Relaxed surfaces of SrNa2S2 (P-3m1)

Miller indices refer to the conventional cell with roughly a = 4.5 Å, c = 7.2 Å. A slab's termination, or an adsorbate's site, needn't be the most stable one. Unless it was free, the lattice is the bulk crystal's, which may come from another functional.

A (0001) slab (4 Na, 4 S and 2 Sr atoms), relaxed in r2SCAN:
10
Lattice="4.4326 0 0 -2.2163 3.8388 0 0 0 28.0305" pbc="T T F"
Na 0 2.559 7.758
S 2.216 1.28 8.697
Sr 0 0 10.397
S 0 2.559 12.083
Na 2.216 1.28 13.089
Na 0 2.559 14.942
S 2.216 1.28 15.948
Sr 0 0 17.633
S 0 2.559 19.334
Na 2.216 1.28 20.272

A (01-11) slab (10 Na, 10 S and 5 Sr atoms), relaxed in r2SCAN:
25
Lattice="4.4326 0 0 -2.2163 8.1975 0 0 0 30.967" pbc="T T F"
Na 2.216 4.617 7.696
S 0 6.123 8.358
Sr -2.216 8.197 8.811
S 2.216 2.075 9.012
Na 0 3.583 9.681
Na 0 6.39 11.091
S 2.216 7.901 11.762
Sr 2.216 1.812 12.078
S 0 3.884 12.437
Na 2.216 5.372 13.098
Na 0 0.019 14.49
S 2.216 1.505 15.139
Sr 0 3.595 15.484
S 2.216 5.685 15.828
Na 0 7.171 16.477
Na 2.216 1.818 17.869
S 0 3.307 18.53
Sr 2.216 5.378 18.889
S 0 7.487 19.205
Na 0 0.801 19.876
Na 0 3.607 21.286
S 2.216 5.116 21.955
Sr 0 7.192 22.156
S 0 1.067 22.609
Na 2.216 2.573 23.271
